Relaxed structures from a DFT study of interstitial Cu at the Σ5 (001) twist grain boundary in diamond-cubic Si

They can include metastable forms and reference structures, such as a clean host or a free molecule. Learned potentials proposed many of the starting structures, and made any amorphous part.

A periodic cell (CuSi252, charge +1), relaxed in r2SCAN:
253
Lattice="8.6081 8.6081 0 -8.6081 8.6081 0 1.5371 -4.3035 33.903" pbc="T T T"
Si 1.143 3.511 0.172
Si 1.143 12.12 0.171
Si -6.319 10.156 0.414
Si 2.289 10.156 0.413
Si -2.651 10.709 0.683
Si 5.957 10.71 0.683
Si -1.781 5.955 0.905
Si -1.781 14.563 0.905
Si -3.615 7.389 1.301
Si 4.993 7.389 1.301
Si -7.921 8.691 1.299
Si 0.685 8.692 1.296
Si -5.448 5.952 1.691
Si 3.161 5.952 1.693
Si -4.583 10.704 1.916
Si 4.025 10.705 1.917
Si -0.911 1.556 2.18
Si -0.912 10.163 2.182
Si 0.244 3.515 2.422
Si 0.242 12.122 2.42
Si -6.94 7.286 2.917
Si 1.663 7.286 2.913
Si -1.317 5.185 3.04
Si -1.317 13.794 3.039
Si 3.609 4.061 3.054
Si -3.726 8.904 3.133
Si 4.885 8.905 3.134
Si 3.61 12.672 3.053
Si 1.775 3.249 4.248
Si 1.774 11.86 4.244
Si -1.873 9.744 4.274
Si 6.735 9.751 4.273
Si -3.233 4.716 4.354
Si 5.376 4.716 4.354
Si 0.059 6.448 4.375
Si 3.221 8.113 4.447
Si 0.056 15.059 4.375
Si -5.381 8.11 4.454
Si -6.13 9.986 5.63
Si 2.487 9.997 5.626
Si -2.54 2.943 5.687
Si -4.276 6.417 5.68
Si 4.315 6.414 5.671
Si -0.867 8.166 5.67
Si 7.76 8.183 5.665
Si -2.552 11.541 5.686
Si 0.892 4.769 5.775
Si 0.903 13.387 5.774
Si -2.589 7.323 7.037
Si 5.99 7.385 6.993
Si 0.848 9.063 7.03
Si -4.339 10.753 7.011
Si 4.274 10.767 7.012
Si 0.834 0.485 7.059
Si -0.848 3.837 7.072
Si -5.962 5.579 7.089
Si 2.639 5.574 7.092
Si -0.851 12.452 7.056
Si 6.842 5.657 8.324
Si 3.447 3.84 8.425
Si -1.736 5.592 8.382
Si -6.836 7.341 8.378
Si 1.763 7.334 8.393
Si -3.469 9.035 8.389
Si 5.139 9.056 8.404
Si 3.456 12.467 8.428
Si -0.014 2.151 8.485
Si 0.003 10.723 8.473
Si 0.013 6.454 9.71
Si 0.02 15.081 9.706
Si -1.758 1.267 9.809
Si 1.734 3.016 9.815
Si -3.446 4.753 9.764
Si 5.144 4.76 9.758
Si -5.146 8.177 9.802
Si 3.463 8.173 9.798
Si -1.774 9.853 9.818
Si 1.76 11.614 9.821
Cu -0.934 12.581 9.803
Si -2.636 3.03 11.105
Si 0.847 4.77 11.126
Si -0.825 8.116 11.148
Si 7.765 8.123 11.145
Si -2.693 11.601 11.144
Si 2.577 1.277 11.156
Si -4.263 6.46 11.177
Si 4.336 6.459 11.189
Si 2.595 9.876 11.171
Si 0.906 13.393 11.162
Si -0.893 3.837 12.424
Si -0.89 12.436 12.442
Si 0.851 0.436 12.519
Si -6.025 5.694 12.55
Si 2.539 5.665 12.508
Si 0.863 9.035 12.522
Si 4.284 10.8 12.512
Si 4.232 2.17 12.559
Si -2.478 7.224 12.567
Si 6.121 7.23 12.567
Si 5.378 9.107 13.747
Si -0.062 2.156 13.821
Si -3.223 9.096 13.752
Si -0.048 10.747 13.826
Si 3.236 12.49 13.849
Si 3.219 3.901 13.86
Si 6.823 5.367 13.949
Si -6.741 7.489 13.934
Si 1.875 7.465 13.923
Si -1.777 5.356 13.952
Si -3.608 4.544 15.149
Si 4.997 4.545 15.149
Si -4.885 8.316 15.075
Si 3.722 8.312 15.066
Si 1.305 3.419 15.166
Si 1.314 12.03 15.157
Si -1.669 1.321 15.283
Si -1.668 9.93 15.286
Si -0.251 5.093 15.781
Si -0.248 13.701 15.773
Si 0.906 -1.555 16.02
Si 0.909 7.05 16.015
Si -4.028 6.51 16.285
Si 4.584 6.513 16.283
Si -3.162 2.654 16.51
Si 5.448 2.657 16.51
Si -0.69 -0.083 16.904
Si 3.615 1.223 16.905
Si -0.687 8.521 16.902
Si 3.611 9.828 16.898
Si 1.778 2.654 17.299
Si 1.777 11.262 17.294
Si -5.961 6.507 17.518
Si 2.649 6.506 17.514
Si -2.292 7.06 17.788
Si 6.316 7.06 17.788
Si -1.147 5.097 18.03
Si 7.462 5.097 18.027
Si 0.289 1.319 18.525
Si 0.288 9.927 18.522
Si -2.702 3.422 18.647
Si 5.906 3.424 18.648
Si 2.226 4.544 18.655
Si -5.106 8.312 18.734
Si 3.502 8.312 18.73
Si 2.227 13.15 18.654
Si 0.393 5.359 19.848
Si 0.393 13.966 19.847
Si -3.258 7.475 19.881
Si 5.35 7.476 19.88
Si -1.322 2.156 19.978
Si -4.622 3.887 19.962
Si 3.986 3.889 19.962
Si -1.322 10.764 19.976
Si 1.853 0.498 20.059
Si 1.853 9.106 20.056
Si 1.098 -1.381 21.226
Si 1.098 7.229 21.226
Si 2.948 2.19 21.3
Si -3.928 5.667 21.285
Si 4.679 5.668 21.285
Si -2.251 9.054 21.276
Si 6.358 9.054 21.276
Si 2.948 10.797 21.299
Si -0.481 3.832 21.376
Si -0.481 12.44 21.375
Si -0.554 -0.473 22.633
Si -5.723 6.455 22.61
Si 2.885 6.456 22.61
Si -0.554 8.135 22.633
Si 4.638 1.286 22.657
Si 1.261 3.031 22.709
Si -2.232 4.759 22.656
Si 6.376 4.76 22.656
Si 4.638 9.893 22.656
Si 1.26 11.638 22.708
Si 0.354 1.264 23.986
Si -3.113 3.025 24.004
Si 5.495 3.026 24.004
Si -6.522 4.758 24.045
Si 2.086 4.759 24.045
Si -1.393 6.457 24.034
Si 7.215 6.457 24.034
Si -4.858 8.171 23.994
Si 3.75 8.171 23.994
Si 0.354 9.872 23.986
Si -1.374 2.149 25.344
Si -1.374 10.758 25.344
Si 2.052 0.429 25.384
Si -4.81 3.876 25.404
Si 3.798 3.877 25.404
Si 0.34 5.604 25.373
Si 8.949 5.604 25.373
Si -3.133 7.311 25.356
Si 5.475 7.311 25.356
Si 2.051 9.037 25.384
Si 1.194 -1.3 26.731
Si -2.263 0.428 26.7
Si -0.517 3.876 26.72
Si 8.091 3.876 26.72
Si -3.941 5.602 26.748
Si 4.667 5.602 26.748
Si 1.194 7.309 26.731
Si -2.264 9.037 26.7
Si 2.909 2.155 26.76
Si 2.909 10.764 26.76
Si -0.551 -0.453 28.059
Si 4.647 1.28 28.1
Si 1.18 3.041 28.118
Si -2.215 4.742 28.11
Si 6.393 4.742 28.11
Si -5.681 6.456 28.07
Si 2.927 6.456 28.07
Si -0.552 8.155 28.059
Si 4.647 9.888 28.1
Si 1.18 11.649 28.118
Si 3.767 -0.454 29.448
Si 0.274 1.274 29.395
Si -3.104 3.02 29.447
Si 5.504 3.02 29.448
Si 3.766 8.154 29.448
Si 0.274 9.883 29.395
Si -6.52 4.778 29.471
Si 2.088 4.778 29.471
Si -1.351 6.458 29.494
Si 7.257 6.458 29.494
Si 2.016 0.473 30.729
Si 2.015 9.081 30.728
Si -1.414 2.115 30.804
Si 7.195 2.115 30.805
Si -4.823 3.859 30.828
Si 3.785 3.859 30.828
Si -3.146 7.245 30.819
Si 5.463 7.245 30.818
Si 0.436 -2.923 30.878
Si 0.436 5.685 30.878
Si -0.319 3.807 32.045
Si 8.289 3.807 32.047
Si -2.452 0.417 32.142
Si 2.858 2.148 32.128
Si -2.452 9.025 32.142
Si 2.857 10.756 32.127
Si -3.816 5.438 32.224
Si 4.792 5.438 32.223
Si 1.141 -1.053 32.256
Si 1.141 7.555 32.255
Si -0.692 -0.238 33.449
Si -1.968 4.6 33.371
Si 6.64 4.601 33.372
Si -0.692 8.37 33.449
Si 4.237 0.881 33.458
Si 4.237 9.49 33.457
Si 1.245 2.985 33.579
Si 1.246 11.593 33.581

A periodic cell (CuSi252, charge +1), relaxed in r2SCAN:
253
Lattice="8.6081 8.6081 0 -8.6081 8.6081 0 1.5371 -4.3035 33.903" pbc="T T T"
Si 1.145 3.512 0.167
Si 1.144 12.12 0.17
Si -6.316 10.158 0.413
Si 2.291 10.157 0.412
Si -2.648 10.709 0.683
Si 5.956 10.709 0.681
Si -1.78 5.954 0.902
Si -1.78 14.562 0.9
Si -3.612 7.389 1.301
Si 4.994 7.388 1.296
Si -7.919 8.692 1.296
Si 0.688 8.693 1.297
Si -5.443 5.95 1.689
Si 3.161 5.953 1.688
Si -4.58 10.705 1.917
Si 4.025 10.702 1.919
Si -0.909 1.558 2.175
Si -0.909 10.163 2.183
Si 0.245 3.517 2.416
Si 0.244 12.122 2.42
Si -6.932 7.288 2.913
Si 1.67 7.287 2.914
Si 3.611 4.066 3.05
Si -1.321 5.185 3.038
Si -1.316 13.795 3.035
Si -3.723 8.903 3.134
Si 4.886 8.897 3.132
Si 3.61 12.67 3.053
Si 1.781 3.24 4.237
Si 1.774 11.862 4.246
Si -1.869 9.74 4.275
Si 6.733 9.757 4.266
Si -3.236 4.718 4.358
Si 5.382 4.706 4.352
Si 0.049 6.464 4.365
Si 0.068 15.052 4.366
Si -5.377 8.11 4.456
Si 3.223 8.121 4.454
Si 7.801 8.201 5.637
Si -6.12 9.99 5.632
Si 2.476 9.996 5.629
Si -2.548 2.939 5.688
Si 0.848 4.754 5.739
Si -4.279 6.416 5.687
Si 4.332 6.416 5.668
Si -0.862 8.171 5.682
Si -2.539 11.541 5.684
Si 0.895 13.381 5.778
Si -2.592 7.328 7.039
Si 6.075 7.356 6.987
Si -4.325 10.755 7.011
Si 4.263 10.762 7.009
Si 0.849 0.489 7.066
Si -0.862 3.833 7.081
Si 2.594 5.543 7.056
Si -5.968 5.575 7.094
Si 0.833 9.098 7.052
Si -0.849 12.437 7.064
Si 3.441 3.833 8.436
Si -1.738 5.597 8.385
Si 6.889 5.591 8.38
Cu 4.337 6.521 8.422
Si -6.844 7.339 8.389
Si 1.745 7.347 8.393
Si -3.466 9.035 8.4
Si 5.151 9.055 8.398
Si 3.452 12.461 8.437
Si -0.017 2.148 8.488
Si -0.017 10.757 8.489
Si 0.011 6.447 9.723
Si 0.016 15.078 9.72
Si -1.758 1.265 9.822
Si 1.726 3.01 9.827
Si 5.175 4.71 9.8
Si -3.451 4.759 9.766
Si -5.148 8.175 9.803
Si 3.431 8.231 9.849
Si -1.759 9.861 9.805
Si 1.728 11.638 9.81
Si -2.642 3.034 11.105
Si 0.841 4.764 11.134
Si -0.835 8.121 11.143
Si 7.776 8.129 11.148
Si -2.622 11.599 11.141
Si 0.846 13.386 11.129
Si 2.588 1.275 11.162
Si -4.276 6.456 11.184
Si 4.329 6.458 11.204
Si 2.564 9.939 11.202
Si -0.899 3.833 12.429
Si -0.886 12.451 12.434
Si 0.859 0.439 12.526
Si 4.267 2.185 12.525
Si -6.067 5.673 12.512
Si 2.527 5.664 12.516
Si 0.845 9.041 12.533
Si 4.287 10.812 12.527
Si -2.484 7.223 12.566
Si 6.133 7.232 12.571
Si -3.227 9.101 13.747
Si 5.377 9.106 13.749
Si -0.06 2.155 13.825
Si 3.23 3.892 13.848
Si -0.062 10.766 13.832
Si 3.229 12.508 13.848
Si -6.738 7.473 13.923
Si 1.871 7.472 13.925
Si -1.78 5.359 13.952
Si 6.827 5.36 13.957
Si -3.611 4.548 15.149
Si 4.995 4.547 15.149
Si -4.887 8.313 15.066
Si 3.721 8.313 15.068
Si 1.312 3.423 15.16
Si 1.315 12.032 15.162
Si -1.67 1.322 15.284
Si -1.674 9.931 15.286
Si -0.248 5.095 15.777
Si -0.246 13.703 15.78
Si 0.908 -1.553 16.016
Si 0.907 7.054 16.017
Si -4.028 6.514 16.285
Si 4.579 6.513 16.285
Si -3.164 2.657 16.508
Si 5.443 2.658 16.51
Si -0.69 -0.083 16.902
Si 3.611 1.22 16.898
Si -0.69 8.526 16.902
Si 3.611 9.829 16.899
Si 1.777 2.655 17.295
Si 1.778 11.264 17.297
Si -5.962 6.509 17.516
Si 2.646 6.509 17.517
Si -2.292 7.061 17.787
Si 6.315 7.061 17.787
Si -1.146 5.098 18.028
Si 7.462 5.098 18.029
Si 0.288 1.321 18.522
Si 0.288 9.929 18.523
Si -2.703 3.424 18.645
Si 5.905 3.425 18.647
Si 2.226 4.544 18.654
Si -5.106 8.313 18.731
Si 3.501 8.314 18.731
Si 2.226 13.153 18.654
Si 0.393 5.359 19.847
Si 0.393 13.968 19.848
Si -3.258 7.477 19.879
Si 5.349 7.477 19.879
Si -1.323 2.158 19.975
Si -4.621 3.89 19.961
Si 3.986 3.89 19.961
Si -1.323 10.766 19.976
Si 1.852 0.5 20.056
Si 1.852 9.108 20.057
Si 1.098 -1.379 21.225
Si 1.098 7.229 21.225
Si 2.947 2.191 21.298
Si -3.928 5.669 21.284
Si 4.679 5.669 21.284
Si -2.251 9.055 21.275
Si 6.357 9.055 21.274
Si 2.947 10.799 21.298
Si -0.482 3.833 21.374
Si -0.481 12.441 21.375
Si -0.554 -0.472 22.632
Si -5.723 6.456 22.609
Si 2.885 6.456 22.609
Si -0.554 8.136 22.632
Si 4.638 1.287 22.655
Si 1.26 3.032 22.708
Si -2.232 4.76 22.655
Si 6.376 4.761 22.655
Si 4.638 9.895 22.655
Si 1.26 11.64 22.708
Si 0.354 1.265 23.985
Si -3.113 3.026 24.002
Si 5.495 3.026 24.003
Si -6.522 4.759 24.044
Si 2.086 4.759 24.044
Si -1.393 6.458 24.033
Si 7.215 6.458 24.033
Si -4.859 8.172 23.993
Si 3.749 8.172 23.992
Si 0.354 9.873 23.985
Si -1.375 2.15 25.343
Si -1.375 10.758 25.343
Si 2.051 0.43 25.383
Si -4.81 3.877 25.402
Si 3.798 3.877 25.402
Si 0.34 5.605 25.371
Si 8.948 5.605 25.371
Si -3.133 7.312 25.354
Si 5.475 7.312 25.354
Si 2.051 9.038 25.383
Si 1.194 -1.299 26.73
Si -2.264 0.429 26.699
Si -0.517 3.876 26.718
Si 8.091 3.876 26.718
Si -3.941 5.603 26.747
Si 4.667 5.603 26.746
Si 1.194 7.309 26.73
Si -2.264 9.037 26.699
Si 2.909 2.156 26.758
Si 2.909 10.764 26.758
Si -0.551 -0.453 28.057
Si 4.647 1.28 28.099
Si 1.18 3.042 28.116
Si -2.215 4.742 28.108
Si 6.393 4.742 28.108
Si -5.681 6.457 28.069
Si 2.927 6.457 28.068
Si -0.551 8.155 28.057
Si 4.648 9.889 28.099
Si 1.181 11.65 28.116
Si 3.766 -0.454 29.446
Si 0.274 1.275 29.393
Si -3.103 3.02 29.446
Si 5.505 3.02 29.446
Si 3.767 8.154 29.446
Si 0.274 9.883 29.393
Si -6.519 4.778 29.469
Si 2.088 4.778 29.469
Si -1.351 6.458 29.493
Si 7.257 6.458 29.492
Si 2.015 0.474 30.726
Si 2.016 9.082 30.726
Si -1.413 2.116 30.803
Si 7.196 2.116 30.803
Si -4.823 3.86 30.827
Si 3.785 3.859 30.826
Si -3.145 7.245 30.817
Si 5.463 7.246 30.816
Si 0.436 -2.923 30.875
Si 0.436 5.685 30.876
Si -0.318 3.807 32.045
Si 8.29 3.807 32.044
Si -2.452 0.417 32.139
Si 2.857 2.149 32.125
Si -2.451 9.024 32.14
Si 2.858 10.757 32.125
Si -3.815 5.438 32.223
Si 4.792 5.438 32.222
Si 1.141 -1.054 32.253
Si 1.143 7.554 32.254
Si -0.692 -0.238 33.447
Si -1.966 4.601 33.371
Si 6.64 4.601 33.369
Si -0.691 8.369 33.447
Si 4.238 0.882 33.453
Si 4.238 9.49 33.455
Si 1.247 2.985 33.58
Si 1.248 11.594 33.578

A periodic cell (CuSi252, charge +1), relaxed in r2SCAN:
253
Lattice="8.6081 8.6081 0 -8.6081 8.6081 0 1.5371 -4.3035 33.903" pbc="T T T"
Si 1.141 3.513 0.166
Si 1.141 12.121 0.171
Si -6.32 10.159 0.41
Si 2.289 10.158 0.41
Si -2.651 10.71 0.682
Si 5.955 10.71 0.682
Si -1.783 5.957 0.903
Si -1.783 14.564 0.901
Si -3.617 7.391 1.301
Si 4.992 7.39 1.299
Si -7.923 8.694 1.296
Si 0.688 8.692 1.295
Si -5.448 5.953 1.692
Si 3.158 5.956 1.689
Si -4.585 10.707 1.914
Si 4.023 10.706 1.915
Si -0.912 1.557 2.179
Si -0.909 10.162 2.178
Si 0.239 3.519 2.413
Si 0.245 12.121 2.422
Si -6.941 7.291 2.915
Si 1.667 7.29 2.917
Si 3.609 4.066 3.047
Si -1.32 5.19 3.038
Si -1.318 13.794 3.034
Si -3.728 8.908 3.132
Si 4.879 8.903 3.132
Si 3.607 12.671 3.053
Si 1.77 3.265 4.238
Si 1.777 11.856 4.25
Si 5.371 4.729 4.348
Si -1.867 9.735 4.269
Si 6.729 9.755 4.27
Si -3.232 4.713 4.352
Si 0.053 6.457 4.372
Si 0.062 15.052 4.369
Si -5.378 8.104 4.454
Si 3.224 8.114 4.457
Si 7.71 8.149 5.649
Si -6.13 9.996 5.611
Si 2.48 9.991 5.636
Si -2.546 2.94 5.691
Si -4.277 6.411 5.679
Si 4.324 6.418 5.686
Si -0.857 8.174 5.681
Si -2.497 11.566 5.656
Si 0.887 4.778 5.768
Si 0.897 13.381 5.775
Si 0.79 0.473 7.023
Si -2.593 7.321 7.028
Si 6.005 7.325 7.046
Si -4.296 10.789 6.972
Si 4.271 10.762 7.017
Si -0.85 3.847 7.064
Si -5.96 5.573 7.087
Si 2.627 5.581 7.086
Si 0.833 9.091 7.059
Si -0.837 12.451 7.081
Si 3.454 3.869 8.434
Si -1.737 5.596 8.385
Si 6.871 5.596 8.384
Si -6.849 7.324 8.392
Si 1.763 7.345 8.39
Si -3.449 9.031 8.4
Si 5.142 9.043 8.399
Si 3.445 12.458 8.438
Cu 2.61 1.272 8.457
Si -0.033 2.158 8.489
Si -0.015 10.755 8.488
Si 0.01 6.471 9.707
Si 0.006 15.069 9.723
Si -1.768 1.258 9.818
Si -3.447 4.744 9.759
Si 5.163 4.758 9.773
Si -5.118 8.118 9.847
Si 3.46 8.18 9.803
Si -1.763 9.885 9.819
Si 1.733 11.621 9.818
Si 1.711 3.057 9.856
Si -2.641 3.027 11.108
Si -0.836 8.13 11.143
Si 7.766 8.123 11.147
Si -2.636 11.645 11.111
Si 0.848 13.377 11.126
Si 2.589 1.276 11.181
Si 0.826 4.813 11.161
Si -4.251 6.407 11.226
Si 4.33 6.461 11.182
Si 2.588 9.89 11.162
Si -0.903 3.832 12.434
Si -0.891 12.448 12.428
Si 0.846 0.43 12.524
Si 4.287 2.198 12.516
Si -6.077 5.662 12.524
Si 2.549 5.678 12.523
Si 0.858 9.049 12.521
Si 4.276 10.798 12.515
Si -2.468 7.228 12.581
Si 6.121 7.224 12.57
Si -3.23 9.106 13.748
Si 5.377 9.105 13.744
Si -0.057 2.155 13.826
Si 3.23 3.891 13.845
Si -0.059 10.765 13.822
Si 3.232 12.493 13.849
Si -6.736 7.474 13.925
Si 1.868 7.479 13.926
Si -1.776 5.357 13.962
Si 6.83 5.359 13.953
Si 4.997 4.545 15.146
Si -4.886 8.315 15.067
Si 3.721 8.316 15.067
Si 1.316 3.42 15.161
Si -3.613 4.546 15.15
Si 1.313 12.029 15.161
Si -1.672 1.321 15.281
Si -1.669 9.932 15.282
Si -0.242 5.092 15.783
Si -0.246 13.703 15.777
Si 0.907 -1.553 16.016
Si 0.908 7.055 16.017
Si -4.029 6.513 16.284
Si 4.578 6.512 16.281
Si -3.162 2.656 16.509
Si 5.446 2.657 16.508
Si -0.691 -0.083 16.901
Si 3.613 1.221 16.9
Si -0.691 8.525 16.901
Si 3.612 9.829 16.9
Si 1.779 2.654 17.297
Si 1.778 11.262 17.296
Si -5.962 6.509 17.516
Si 2.647 6.508 17.516
Si -2.293 7.06 17.786
Si 6.314 7.06 17.785
Si -1.146 5.098 18.03
Si 7.463 5.098 18.027
Si 0.287 1.32 18.522
Si 0.288 9.928 18.522
Si -2.702 3.424 18.646
Si 5.906 3.425 18.646
Si 2.226 4.544 18.654
Si -5.107 8.313 18.731
Si 3.501 8.313 18.731
Si 2.225 13.153 18.653
Si 0.393 5.359 19.848
Si 0.392 13.968 19.847
Si -3.258 7.476 19.879
Si 5.35 7.475 19.878
Si -1.323 2.157 19.976
Si -4.622 3.889 19.96
Si 3.986 3.889 19.961
Si -1.323 10.765 19.975
Si 1.852 0.499 20.056
Si 1.852 9.107 20.056
Si 1.098 -1.379 21.225
Si 1.098 7.229 21.225
Si 2.947 2.19 21.298
Si -3.929 5.669 21.284
Si 4.679 5.669 21.284
Si -2.251 9.055 21.274
Si 6.357 9.054 21.274
Si 2.947 10.799 21.298
Si -0.482 3.832 21.375
Si -0.482 12.441 21.374
Si -0.555 -0.472 22.632
Si -5.723 6.456 22.608
Si 2.885 6.456 22.608
Si -0.555 8.136 22.632
Si 4.637 1.286 22.655
Si 1.26 3.031 22.708
Si -2.233 4.76 22.655
Si 6.375 4.76 22.655
Si 4.637 9.894 22.654
Si 1.26 11.639 22.707
Si 0.353 1.264 23.985
Si -3.114 3.026 24.002
Si 5.494 3.026 24.002
Si -6.523 4.759 24.044
Si 2.085 4.759 24.044
Si -1.394 6.458 24.032
Si 7.214 6.458 24.032
Si -4.86 8.172 23.992
Si 3.748 8.172 23.992
Si 0.353 9.873 23.984
Si -1.376 2.15 25.342
Si -1.376 10.758 25.343
Si 2.05 0.43 25.383
Si -4.811 3.877 25.402
Si 3.797 3.877 25.402
Si 0.339 5.605 25.371
Si 8.947 5.605 25.371
Si -3.134 7.312 25.354
Si 5.474 7.312 25.354
Si 2.05 9.038 25.382
Si 1.192 -1.299 26.73
Si -2.265 0.43 26.698
Si -0.519 3.877 26.718
Si 8.089 3.877 26.718
Si -3.942 5.603 26.746
Si 4.666 5.603 26.746
Si 1.192 7.31 26.729
Si -2.265 9.038 26.698
Si 2.907 2.156 26.758
Si 2.907 10.765 26.758
Si -0.553 -0.452 28.057
Si 4.646 1.281 28.098
Si 1.179 3.042 28.116
Si -2.217 4.743 28.108
Si 6.391 4.743 28.108
Si -5.683 6.457 28.068
Si 2.925 6.457 28.068
Si -0.553 8.156 28.057
Si 4.646 9.889 28.098
Si 1.179 11.65 28.116
Si 3.764 -0.453 29.445
Si 0.272 1.276 29.393
Si -3.105 3.021 29.445
Si 5.503 3.021 29.446
Si 3.765 8.155 29.446
Si 0.272 9.884 29.393
Si -6.522 4.779 29.469
Si 2.086 4.779 29.469
Si -1.353 6.459 29.492
Si 7.255 6.459 29.492
Si 2.013 0.474 30.725
Si 2.014 9.082 30.727
Si -1.415 2.117 30.803
Si 7.193 2.117 30.802
Si -4.825 3.86 30.826
Si 3.783 3.86 30.826
Si -3.147 7.246 30.816
Si 5.461 7.247 30.817
Si 0.434 -2.922 30.875
Si 0.434 5.686 30.876
Si -0.32 3.808 32.045
Si 8.288 3.808 32.044
Si -2.455 0.418 32.141
Si 2.855 2.149 32.124
Si -2.454 9.026 32.14
Si 2.856 10.758 32.126
Si -3.817 5.439 32.221
Si 4.79 5.439 32.221
Si 1.138 -1.052 32.252
Si 1.14 7.555 32.254
Si -0.694 -0.237 33.447
Si -1.97 4.602 33.37
Si 6.639 4.602 33.37
Si -0.694 8.37 33.447
Si 4.235 0.884 33.454
Si 4.235 9.492 33.457
Si 1.245 2.986 33.578
Si 1.245 11.595 33.578
